Relaxed structures from a DFT study of Sn on Si's site at the 90° Shockley partial in Si (Fd-3m)

They can include metastable forms and reference structures, such as a clean host or a free molecule. Learned potentials proposed many of the starting structures, and made any amorphous part.

The defect in the dipole's cell (Si575Sn, charge +2), relaxed in r2SCAN:
576
Lattice="18.8433 -18.9121 -0.0004 21.0148 18.9121 -0.0003 0 0 15.3992" pbc="T T T"
Si 23.082 -12.99 0.047
Si 18.669 -12.202 0.043
Si 25.257 -12.157 0.037
Si 11.945 -9.817 0.035
Si 14.179 -9.029 0.001
Si 9.707 -5.784 0.049
Si 30.714 5.963 0.047
Si 26.257 9.064 0.001
Si 21.79 9.851 -0.002
Si 28.494 9.868 0.034
Si 15.171 12.168 0.037
Si 21.758 12.213 0.044
Si 17.348 12.995 0.047
Si 21.01 -16.15 0.108
Si 16.558 -15.35 0.096
Si 16.452 -12.987 0.051
Si 7.476 -6.647 0.055
Si 9.697 -3.37 0.07
Si 31.781 -2.874 0.128
Si 5.071 -2.747 0.113
Si 35.36 2.753 0.112
Si 8.648 2.895 0.131
Sn 30.709 3.368 0.082
Si 4.346 3.568 0.106
Si 32.969 6.707 0.053
Si 23.974 12.999 0.053
Si 17.247 15.348 0.105
Si 23.873 15.36 0.099
Si 19.424 16.161 0.109
Si 37.948 -0.392 0.201
Si 2.484 0.403 0.201
Si 4.74 -0.392 0.266
Si 35.69 0.396 0.268
Si 31.345 -0.589 0.537
Si 9.09 0.618 0.535
Si 29.065 -0.608 1.417
Si 11.36 0.626 1.422
Si 15.743 -0.395 1.686
Si 22.409 -0.384 1.749
Si 18.004 0.394 1.746
Si 24.668 0.405 1.688
Si 26.372 -5.921 1.839
Si 26.435 -3.582 1.799
Si 13.149 -3.471 1.823
Si 19.898 -3.538 1.823
Si 28.652 -2.892 1.781
Si 15.448 -2.741 1.815
Si 22.132 -2.735 1.811
Si 18.284 2.745 1.81
Si 24.942 2.754 1.829
Si 11.777 2.908 1.78
Si 20.518 3.55 1.821
Si 27.229 3.485 1.837
Si 13.99 3.595 1.797
Si 14.054 5.933 1.84
Si 15.294 -9.832 1.931
Si 21.946 -9.841 1.917
Si 28.52 -9.797 1.862
Si 17.525 -9.052 1.918
Si 24.143 -9.036 1.905
Si 30.739 -6.787 1.856
Si 17.558 -6.687 1.874
Si 24.165 -6.69 1.863
Si 19.79 -5.899 1.864
Si 13.085 -5.85 1.879
Si 20.633 5.911 1.865
Si 27.336 5.87 1.876
Si 16.26 6.702 1.861
Si 22.865 6.702 1.873
Si 9.687 6.799 1.858
Si 16.284 9.047 1.906
Si 22.902 9.067 1.919
Si 11.906 9.809 1.862
Si 18.482 9.851 1.918
Si 25.133 9.851 1.931
Si 17.697 -16.141 2.03
Si 19.898 -15.349 2.023
Si 13.09 -13.009 1.986
Si 19.783 -12.991 1.974
Si 15.318 -12.205 1.97
Si 21.984 -12.198 1.965
Si 10.815 -9.015 1.963
Si 10.828 -6.613 1.964
Si 32.92 -5.98 1.965
Si 6.321 -5.881 1.986
Si 32.858 -3.647 2.04
Si 6.246 -3.51 2.025
Si 34.998 -2.772 2.043
Si 8.469 -2.648 2.032
Si 5.44 2.768 2.042
Si 34.224 3.529 2.046
Si 7.571 3.66 2.042
Si 7.507 5.992 1.969
Si 29.584 6.675 1.98
Si 29.601 9.066 1.976
Si 18.446 12.207 1.967
Si 25.11 12.222 1.972
Si 20.645 13.002 1.975
Si 20.536 15.361 2.026
Si 22.737 16.152 2.032
Si 1.413 -0.399 2.119
Si 39.02 0.41 2.12
Si 34.64 -0.43 2.221
Si 5.807 0.421 2.214
Si 32.052 2.606 2.167
Si 8.086 -0.312 2.395
Si 32.364 0.275 2.427
Si 12.373 -0.305 3.416
Si 28.05 0.318 3.414
Si 25.754 -0.392 3.585
Si 14.666 0.405 3.586
Si 29.649 -3.749 3.732
Si 16.55 -3.537 3.747
Si 23.204 -3.525 3.739
Si 18.81 -2.751 3.743
Si 25.426 -2.736 3.714
Si 12.025 -2.646 3.74
Si 19.079 -0.398 3.679
Si 21.332 0.408 3.679
Si 14.997 2.748 3.715
Si 28.399 2.658 3.734
Si 21.596 2.761 3.749
Si 17.218 3.537 3.738
Si 10.774 3.757 3.73
Si 18.638 -9.836 3.848
Si 25.225 -9.824 3.836
Si 20.853 -9.046 3.837
Si 27.423 -9.049 3.788
Si 14.197 -6.664 3.809
Si 20.885 -6.685 3.793
Si 27.425 -6.729 3.769
Si 29.645 -6.053 3.769
Si 16.45 -5.901 3.794
Si 23.099 -5.884 3.782
Si 23.85 3.551 3.755
Si 17.326 5.895 3.783
Si 23.971 5.915 3.795
Si 10.779 6.061 3.772
Si 12.999 6.739 3.768
Si 19.54 6.697 3.793
Si 26.226 6.68 3.807
Si 13.002 9.059 3.79
Si 19.575 9.058 3.839
Si 15.201 9.834 3.834
Si 21.79 9.851 3.849
Si 16.456 -12.983 3.902
Si 23.081 -12.991 3.897
Si 18.672 -12.198 3.893
Si 25.256 -12.158 3.887
Si 11.929 -9.842 3.885
Si 14.168 -9.045 3.851
Si 7.474 -6.64 3.911
Si 9.707 -5.782 3.901
Si 9.697 -3.369 3.921
Si 30.722 5.803 3.896
Si 32.951 6.671 3.905
Si 26.257 9.063 3.852
Si 28.489 9.88 3.895
Si 15.171 12.169 3.886
Si 21.758 12.213 3.895
Si 17.348 12.997 3.899
Si 23.974 12.999 3.903
Si 23.873 15.36 3.949
Si 21.009 -16.151 3.957
Si 16.58 -15.344 3.956
Si 31.78 -2.902 3.986
Si 5.071 -2.747 3.964
Si 35.389 2.763 3.976
Si 8.649 2.895 3.98
Si 30.735 3.384 3.953
Si 4.346 3.567 3.955
Si 17.246 15.35 3.961
Si 19.425 16.16 3.96
Si 4.74 -0.392 4.116
Si 37.953 -0.393 4.053
Si 2.484 0.403 4.051
Si 35.699 0.402 4.12
Si 31.337 -0.631 4.403
Si 9.09 0.618 4.384
Si 29.061 -0.619 5.27
Si 11.359 0.626 5.272
Si 15.741 -0.396 5.536
Si 24.678 0.408 5.534
Si 26.432 -3.585 5.648
Si 28.646 -2.9 5.631
Si 22.416 -0.383 5.596
Si 18.002 0.394 5.597
Si 11.775 2.908 5.63
Si 13.988 3.595 5.646
Si 28.52 -9.798 5.712
Si 30.739 -6.788 5.707
Si 17.558 -6.688 5.724
Si 24.165 -6.691 5.713
Si 13.084 -5.853 5.729
Si 19.791 -5.899 5.713
Si 26.371 -5.923 5.688
Si 13.148 -3.473 5.673
Si 19.901 -3.537 5.672
Si 15.447 -2.742 5.665
Si 22.136 -2.734 5.66
Si 18.28 2.744 5.662
Si 24.973 2.754 5.664
Si 20.513 3.55 5.675
Si 27.275 3.487 5.667
Si 14.054 5.933 5.689
Si 20.633 5.911 5.715
Si 27.341 5.867 5.727
Si 16.259 6.702 5.711
Si 22.865 6.702 5.724
Si 9.687 6.799 5.707
Si 11.906 9.808 5.712
Si 13.091 -13.014 5.835
Si 19.785 -12.99 5.824
Si 15.318 -12.207 5.82
Si 21.985 -12.197 5.815
Si 15.293 -9.834 5.78
Si 21.946 -9.841 5.767
Si 17.524 -9.053 5.767
Si 10.814 -9.021 5.811
Si 24.143 -9.036 5.755
Si 10.827 -6.618 5.813
Si 32.922 -5.988 5.819
Si 6.319 -5.878 5.839
Si 7.507 5.992 5.819
Si 29.598 6.635 5.809
Si 16.284 9.047 5.755
Si 29.61 9.04 5.81
Si 22.901 9.067 5.77
Si 25.132 9.85 5.782
Si 18.481 9.851 5.768
Si 18.445 12.208 5.818
Si 25.11 12.222 5.822
Si 20.644 13.002 5.825
Si 17.707 -16.14 5.886
Si 19.905 -15.347 5.877
Si 32.861 -3.658 5.896
Si 6.246 -3.508 5.877
Si 34.989 -2.759 5.892
Si 8.469 -2.647 5.882
Si 31.958 2.661 5.899
Si 5.442 2.768 5.89
Si 34.185 3.525 5.874
Si 7.572 3.661 5.891
Si 20.536 15.361 5.877
Si 22.737 16.152 5.882
Si 1.415 -0.399 5.97
Si 39.024 0.41 5.971
Si 34.623 -0.41 6.065
Si 5.808 0.422 6.064
Si 8.087 -0.312 6.245
Si 32.341 0.321 6.251
Si 12.372 -0.307 7.266
Si 28.051 0.316 7.265
Si 25.755 -0.392 7.434
Si 14.664 0.404 7.436
Si 19.082 -0.398 7.527
Si 21.337 0.409 7.526
Si 27.424 -9.047 7.638
Si 20.884 -6.685 7.643
Si 27.426 -6.727 7.618
Si 29.647 -6.051 7.619
Si 16.45 -5.901 7.643
Si 23.099 -5.884 7.632
Si 29.65 -3.746 7.582
Si 16.551 -3.537 7.596
Si 23.204 -3.525 7.589
Si 18.811 -2.751 7.592
Si 25.425 -2.736 7.564
Si 12.024 -2.647 7.589
Si 14.993 2.748 7.564
Si 28.399 2.659 7.586
Si 21.609 2.761 7.592
Si 17.212 3.538 7.587
Si 23.871 3.55 7.593
Si 10.774 3.756 7.58
Si 17.324 5.896 7.633
Si 23.974 5.914 7.643
Si 10.779 6.061 7.622
Si 12.999 6.738 7.618
Si 19.539 6.698 7.643
Si 13.002 9.058 7.64
Si 23.082 -12.99 7.747
Si 18.671 -12.2 7.742
Si 25.258 -12.157 7.737
Si 11.929 -9.846 7.734
Si 18.637 -9.837 7.698
Si 25.226 -9.823 7.686
Si 14.167 -9.046 7.7
Si 20.852 -9.047 7.686
Si 14.197 -6.665 7.658
Si 9.707 -5.786 7.749
Si 30.718 5.802 7.748
Si 26.228 6.679 7.657
Si 19.574 9.058 7.688
Si 26.258 9.06 7.701
Si 15.202 9.83 7.685
Si 21.788 9.851 7.698
Si 28.496 9.861 7.734
Si 15.173 12.164 7.738
Si 21.758 12.214 7.744
Si 17.346 13.001 7.747
Si 21.017 -16.15 7.807
Si 16.562 -15.347 7.796
Si 16.455 -12.985 7.751
Si 7.477 -6.651 7.755
Si 9.697 -3.371 7.77
Si 31.778 -2.887 7.828
Si 5.07 -2.744 7.813
Si 35.362 2.76 7.811
Si 8.648 2.895 7.83
Si 30.729 3.386 7.77
Si 4.352 3.568 7.805
Si 32.949 6.668 7.753
Si 23.973 12.999 7.752
Si 17.241 15.356 7.807
Si 23.873 15.361 7.799
Si 19.422 16.162 7.809
Si 37.948 -0.391 7.9
Si 2.487 0.404 7.901
Si 4.741 -0.39 7.966
Si 35.691 0.404 7.967
Si 31.339 -0.609 8.238
Si 9.089 0.618 8.235
Si 29.065 -0.617 9.12
Si 11.359 0.626 9.122
Si 15.741 -0.396 9.384
Si 22.415 -0.383 9.445
Si 18.002 0.394 9.444
Si 24.677 0.407 9.383
Si 26.371 -5.922 9.538
Si 26.433 -3.583 9.498
Si 13.148 -3.473 9.522
Si 19.9 -3.537 9.521
Si 28.648 -2.899 9.481
Si 15.447 -2.742 9.514
Si 22.135 -2.734 9.509
Si 18.281 2.744 9.507
Si 24.973 2.753 9.514
Si 11.775 2.908 9.481
Si 20.513 3.55 9.515
Si 27.275 3.486 9.519
Si 13.988 3.595 9.497
Si 14.053 5.934 9.54
Si 15.293 -9.835 9.63
Si 21.946 -9.84 9.616
Si 28.52 -9.798 9.562
Si 17.524 -9.053 9.617
Si 24.143 -9.036 9.605
Si 30.739 -6.788 9.556
Si 17.558 -6.688 9.573
Si 24.165 -6.69 9.562
Si 13.084 -5.853 9.578
Si 19.79 -5.899 9.563
Si 20.633 5.911 9.563
Si 27.341 5.866 9.578
Si 16.259 6.701 9.562
Si 22.865 6.703 9.571
Si 9.687 6.798 9.557
Si 16.284 9.046 9.607
Si 22.901 9.067 9.617
Si 11.906 9.808 9.561
Si 18.481 9.852 9.617
Si 25.132 9.85 9.629
Si 17.708 -16.14 9.723
Si 19.905 -15.347 9.72
Si 13.091 -13.014 9.683
Si 19.785 -12.989 9.673
Si 15.318 -12.207 9.669
Si 21.985 -12.197 9.664
Si 10.814 -9.022 9.66
Si 10.827 -6.618 9.661
Si 32.921 -5.984 9.665
Si 6.319 -5.878 9.681
Si 32.858 -3.653 9.739
Si 6.246 -3.508 9.723
Si 34.988 -2.758 9.741
Si 8.469 -2.647 9.731
Si 31.96 2.659 9.711
Si 5.442 2.768 9.743
Si 34.185 3.525 9.721
Si 7.572 3.661 9.743
Si 7.507 5.992 9.669
Si 29.598 6.634 9.662
Si 29.61 9.04 9.66
Si 18.445 12.208 9.665
Si 25.11 12.222 9.671
Si 20.644 13.002 9.675
Si 20.536 15.361 9.725
Si 22.737 16.152 9.731
Si 1.414 -0.399 9.818
Si 39.023 0.41 9.817
Si 34.622 -0.409 9.915
Si 5.808 0.422 9.915
Si 8.087 -0.312 10.095
Si 32.34 0.323 10.097
Si 12.373 -0.305 11.115
Si 28.047 0.315 11.113
Si 25.752 -0.394 11.284
Si 14.666 0.405 11.285
Si 29.647 -3.753 11.431
Si 16.55 -3.537 11.445
Si 23.203 -3.526 11.439
Si 18.81 -2.751 11.441
Si 25.425 -2.738 11.414
Si 12.025 -2.646 11.438
Si 19.079 -0.398 11.375
Si 21.332 0.408 11.373
Si 14.997 2.748 11.414
Si 28.398 2.655 11.437
Si 21.597 2.762 11.436
Si 17.218 3.537 11.436
Si 23.85 3.552 11.432
Si 10.774 3.757 11.431
Si 18.638 -9.836 11.547
Si 25.225 -9.824 11.535
Si 14.168 -9.045 11.55
Si 20.853 -9.046 11.536
Si 27.423 -9.05 11.488
Si 14.197 -6.664 11.507
Si 20.885 -6.685 11.493
Si 27.424 -6.73 11.468
Si 29.645 -6.056 11.469
Si 16.45 -5.901 11.493
Si 23.099 -5.884 11.481
Si 17.326 5.895 11.482
Si 23.971 5.915 11.491
Si 10.779 6.061 11.472
Si 12.999 6.739 11.468
Si 19.54 6.697 11.492
Si 26.225 6.682 11.505
Si 13.002 9.059 11.49
Si 19.575 9.058 11.537
Si 26.257 9.064 11.549
Si 15.201 9.834 11.535
Si 21.79 9.851 11.547
Si 16.58 -15.344 11.637
Si 16.456 -12.983 11.6
Si 23.081 -12.991 11.597
Si 18.672 -12.198 11.592
Si 25.256 -12.158 11.587
Si 11.93 -9.843 11.584
Si 7.474 -6.64 11.599
Si 9.707 -5.782 11.597
Si 9.697 -3.369 11.619
Si 35.389 2.763 11.647
Si 30.736 3.381 11.586
Si 30.722 5.802 11.599
Si 32.951 6.67 11.601
Si 28.49 9.879 11.574
Si 15.171 12.169 11.587
Si 21.758 12.213 11.593
Si 17.347 12.998 11.595
Si 23.974 12.999 11.602
Si 23.873 15.361 11.648
Si 21.009 -16.151 11.657
Si 31.775 -2.896 11.674
Si 5.071 -2.747 11.662
Si 37.952 -0.392 11.747
Si 8.649 2.895 11.681
Si 4.346 3.567 11.656
Si 17.245 15.351 11.652
Si 19.424 16.161 11.657
Si 4.74 -0.392 11.816
Si 2.484 0.403 11.75
Si 35.699 0.405 11.812
Si 31.334 -0.621 12.081
Si 9.09 0.618 12.085
Si 29.057 -0.62 12.969
Si 11.36 0.626 12.972
Si 15.743 -0.395 13.234
Si 24.667 0.405 13.23
Si 26.43 -3.586 13.348
Si 28.647 -2.902 13.329
Si 22.408 -0.384 13.293
Si 18.004 0.394 13.295
Si 24.943 2.755 13.348
Si 11.777 2.908 13.33
Si 27.228 3.49 13.342
Si 13.99 3.595 13.346
Si 28.52 -9.797 13.412
Si 30.739 -6.786 13.407
Si 17.558 -6.687 13.423
Si 24.164 -6.692 13.412
Si 19.79 -5.899 13.412
Si 26.37 -5.924 13.387
Si 13.086 -5.85 13.427
Si 13.149 -3.471 13.371
Si 19.898 -3.538 13.37
Si 15.448 -2.741 13.364
Si 22.132 -2.735 13.358
Si 32.047 2.605 13.45
Si 18.284 2.744 13.359
Si 20.518 3.55 13.368
Si 14.054 5.933 13.389
Si 20.633 5.911 13.414
Si 27.336 5.872 13.428
Si 16.26 6.702 13.411
Si 22.865 6.702 13.421
Si 9.687 6.799 13.408
Si 11.906 9.809 13.412
Si 13.09 -13.01 13.532
Si 19.783 -12.991 13.524
Si 15.318 -12.205 13.519
Si 21.984 -12.198 13.515
Si 15.294 -9.832 13.479
Si 21.945 -9.842 13.467
Si 17.525 -9.052 13.466
Si 10.816 -9.015 13.508
Si 24.142 -9.037 13.455
Si 10.828 -6.613 13.51
Si 32.92 -5.979 13.517
Si 6.321 -5.881 13.534
Si 7.507 5.992 13.519
Si 29.586 6.674 13.49
Si 16.284 9.047 13.456
Si 22.902 9.067 13.468
Si 29.603 9.066 13.496
Si 18.481 9.851 13.466
Si 25.132 9.851 13.479
Si 18.446 12.207 13.515
Si 25.11 12.223 13.521
Si 20.645 13.002 13.524
Si 17.698 -16.141 13.579
Si 19.898 -15.349 13.574
Si 32.858 -3.646 13.591
Si 6.247 -3.51 13.574
Si 34.997 -2.769 13.588
Si 8.469 -2.648 13.581
Si 5.44 2.768 13.591
Si 34.22 3.528 13.551
Si 7.571 3.661 13.592
Si 20.536 15.361 13.575
Si 22.737 16.152 13.581
Si 1.412 -0.399 13.669
Si 39.02 0.41 13.668
Si 34.64 -0.425 13.758
Si 5.807 0.421 13.764
Si 8.087 -0.312 13.945
Si 32.367 0.296 13.926
Si 12.373 -0.306 14.965
Si 28.001 0.272 14.962
Si 25.721 -0.42 15.135
Si 14.667 0.405 15.136
Si 19.082 -0.396 15.227
Si 21.336 0.41 15.226
Si 27.424 -9.046 15.338
Si 20.88 -6.69 15.343
Si 27.427 -6.725 15.318
Si 29.648 -6.047 15.319
Si 16.455 -5.894 15.343
Si 23.093 -5.892 15.332
Si 29.655 -3.741 15.282
Si 16.554 -3.532 15.296
Si 23.191 -3.536 15.289
Si 25.409 -2.755 15.265
Si 18.813 -2.748 15.292
Si 12.025 -2.646 15.289
Si 28.221 2.603 15.276
Si 14.997 2.748 15.264
Si 21.605 2.763 15.292
Si 17.218 3.537 15.287
Si 23.863 3.551 15.293
Si 10.774 3.756 15.28
Si 17.326 5.896 15.332
Si 23.971 5.915 15.343
Si 10.779 6.061 15.321
Si 12.999 6.738 15.318
Si 19.54 6.697 15.342
Si 13.003 9.058 15.339
Si 18.635 -9.84 15.397
Si 25.226 -9.822 15.385
Si 20.85 -9.05 15.386
Si 14.203 -6.652 15.358
Si 26.223 6.684 15.356
Si 19.575 9.059 15.388
Si 15.201 9.833 15.384
